Relaxed surfaces of NbS3AsCs4 (P1)

Miller indices refer to the conventional cell with roughly a = 9.0 Å, b = 9.1 Å, c = 8.0 Å, alpha = 101.5°, beta = 101.6°, gamma = 88.3°. A slab's termination, or an adsorbate's site, needn't be the most stable one. Unless it was free, the lattice is the bulk crystal's, which may come from another functional.

A (01-1) slab (4 As, 16 Cs, 4 Nb and 12 S atoms), relaxed in r2SCAN+rVV10 with the first 16 atoms held:
36
Lattice="8.9908 0 0 -1.3137 10.739 0 0 0 27.9954" pbc="T T F"
S 2.523 9.533 11.434
Cs 1.357 1.512 11.638
S 1.401 5.996 11.617
As 7.896 8.779 12.312
S 4.65 3.033 12.756
Cs 4.294 6.968 12.88
Cs 6.531 0.276 13.108
Cs 7.602 5.157 13.326
Cs 2.286 4.332 14.712
Cs 1.492 10.496 14.67
S -0.072 1.875 15.22
S 1.651 7.347 15.702
Cs 7.335 8.829 15.683
Cs 5.556 2.577 16.083
As 5.232 6.156 16.357
S 4.259 9.837 16.565
Cs 3.928 0.043 8.239
Cs 3.191 6.318 8.507
S 0.297 8.176 8.71
Cs -0.185 4.531 8.827
S 3.192 3.072 9.175
Cs 6.103 8.966 9.373
As 6.799 1.788 9.835
S 5.918 5.484 10.181
Nb 5.104 3.335 10.487
Nb 0.76 8.109 11
Nb 3.514 7.699 17.014
Nb 0.465 1.767 17.531
S 2.309 3.114 17.934
S -0.17 10.379 18.088
Cs 0.104 5.813 18.42
As 7.613 2.374 18.928
S 3.095 7.586 19.298
Cs 3.989 0.398 19.378
Cs 4.782 4.685 19.603
Cs 6.093 9.542 19.642

A (10-1) slab (4 As, 16 Cs, 4 Nb and 12 S atoms), relaxed in r2SCAN+rVV10 with the first 16 atoms held:
36
Lattice="9.0563 0 0 1.3305 10.704 0 0 0 28.0119" pbc="T T F"
S 2.152 1.669 11.422
Cs 10.09 9.607 11.549
S 0.953 5.172 11.61
S 7.596 2.312 12.311
As 4.297 8.117 12.72
Cs 3.885 4.243 12.854
Cs 4.926 0.191 12.992
Cs 7.236 5.94 13.368
Cs 1.187 0.53 14.644
Cs 1.903 6.742 14.735
As 8.548 9.192 15.19
Cs 7.033 2.297 15.595
S 1.326 3.68 15.628
Cs 5.207 8.453 16.165
S 4.884 4.902 16.266
S 3.959 1.228 16.551
Cs 2.322 0.4 8.238
Cs 2.862 4.83 8.434
As 8.908 2.929 8.684
Cs 8.499 6.648 8.839
S 2.886 8.057 9.125
Cs 5.695 2.13 9.548
S 6.464 9.336 9.827
S 5.594 5.634 10.184
Nb 4.807 7.803 10.425
Nb 9.396 3.037 11.021
Nb 3.215 3.38 16.93
Nb 9.089 9.288 17.531
S 1.915 7.989 17.922
S 8.371 0.735 18.079
Cs 8.775 5.238 18.274
S 7.28 8.622 18.854
Cs 2.183 0.006 19.314
As 2.75 3.545 19.264
Cs 4.532 6.458 19.425
Cs 5.646 1.344 19.731

A (11-2) slab (6 As, 24 Cs, 6 Nb and 18 S atoms), relaxed in r2SCAN+rVV10 with the first 26 atoms held:
54
Lattice="12.5686 0 0 -0.0752 13.2007 0 0 0 28.4057" pbc="T T F"
Cs 6.719 4.392 12.023
Cs 8.46 10.996 11.961
S 8.674 1.166 12.649
Cs 3.015 5.899 12.641
Cs 12.139 12.483 12.561
S 0.919 2.735 12.674
As 6.486 7.788 12.681
As 1.711 9.378 12.655
S 5.251 2.238 13.95
S 9.907 8.921 13.979
Cs 12.133 6.464 14.105
Cs 3.006 12.953 14.109
Nb 7.071 0.902 14.335
S 8.905 5.373 14.372
Nb 8.126 7.542 14.395
S 6.27 11.915 14.382
Cs 10.915 2.563 15.008
Cs 4.284 9.132 15.131
Cs 2.204 3.06 15.731
Cs 0.388 9.656 15.794
Cs 5.883 4.547 16.332
As 8.024 1.441 16.425
S 2.343 6.43 16.419
S 7.156 7.999 16.445
Cs 9.253 11.163 16.412
As 0.154 13.052 16.452
Cs 1.842 5.512 8.09
Cs 0.785 12.079 8.089
As 0.377 2.311 8.9
S 2.164 8.919 8.877
S 3.778 3.605 10.166
S 11.382 10.151 10.152
Cs 5.833 0.984 10.536
Cs 9.367 7.516 10.47
Nb 1.976 2.188 10.636
Nb 0.642 8.77 10.596
S 12.528 6.549 10.743
S 2.632 13.177 10.707
Cs 4.485 10.235 10.847
Cs 10.7 3.625 11.091
Cs 9.321 5.56 17.868
Cs 5.779 12.223 17.9
S 12.367 4.06 18.034
S 2.76 10.692 18.059
S 3.43 1.186 18.162
Nb 0.822 6.144 18.212
S 11.715 7.742 18.174
Nb 1.714 12.764 18.259
Cs 4.533 7.904 18.795
Cs 10.661 1.306 18.951
As 1.964 6.302 20.28
S 0.602 12.908 20.276
Cs 1.904 2.88 20.7
Cs 0.571 9.524 20.668

A (01-1) slab (6 As, 24 Cs, 6 Nb and 18 S atoms), relaxed in r2SCAN+rVV10 with the first 22 atoms held:
54
Lattice="8.9908 0 0 -1.3137 10.739 0 0 0 34.475" pbc="T T F"
Cs 6.531 0.276 13.108
Cs 7.602 5.157 13.326
Cs 2.286 4.332 14.712
Cs 1.492 10.496 14.67
S -0.072 1.875 15.22
S 1.651 7.347 15.702
Cs 7.335 8.829 15.683
Cs 5.556 2.577 16.083
As 5.232 6.156 16.357
S 4.259 9.837 16.565
Nb 3.52 7.694 16.981
Nb 0.487 1.789 17.493
S 2.251 3.212 17.914
Cs -0.228 5.93 18.118
S -0.184 10.414 18.097
As 7.625 2.458 18.791
S 3.065 7.45 19.236
Cs 4.023 0.647 19.36
Cs 4.945 4.693 19.588
Cs 6.017 9.574 19.805
Cs 1.221 4.174 21.149
Cs 0.701 8.75 21.192
Cs 3.959 0.037 8.182
Cs 3.22 6.333 8.455
Cs -0.212 4.546 8.674
S 0.308 8.185 8.666
S 3.243 3.081 9.073
Cs 6.114 8.978 9.348
As 6.834 1.798 9.809
S 5.941 5.495 10.155
Nb 5.125 3.343 10.427
Nb 0.799 8.066 10.941
S 2.631 9.452 11.312
S 1.356 5.874 11.444
Cs 1.342 1.642 11.546
As -1.055 8.801 12.243
S 4.615 3.035 12.684
Cs 4.288 6.933 12.88
S 7.303 6.307 21.775
Cs 7.099 2.435 22.177
S 1.349 1 22.319
Cs 3.995 7.018 22.651
S 4.007 3.541 23.033
As 3.65 10.57 22.964
Nb 3.253 1.409 23.555
Nb 7.88 6.189 24.067
S 0.737 7.542 24.443
S -0.424 4.055 24.581
Cs 7.542 10.224 25.03
As 6.052 6.792 25.49
S 2.855 1.322 25.843
Cs 2.426 4.838 25.88
Cs 5.853 3.221 26.157
Cs 3.183 9.118 26.167
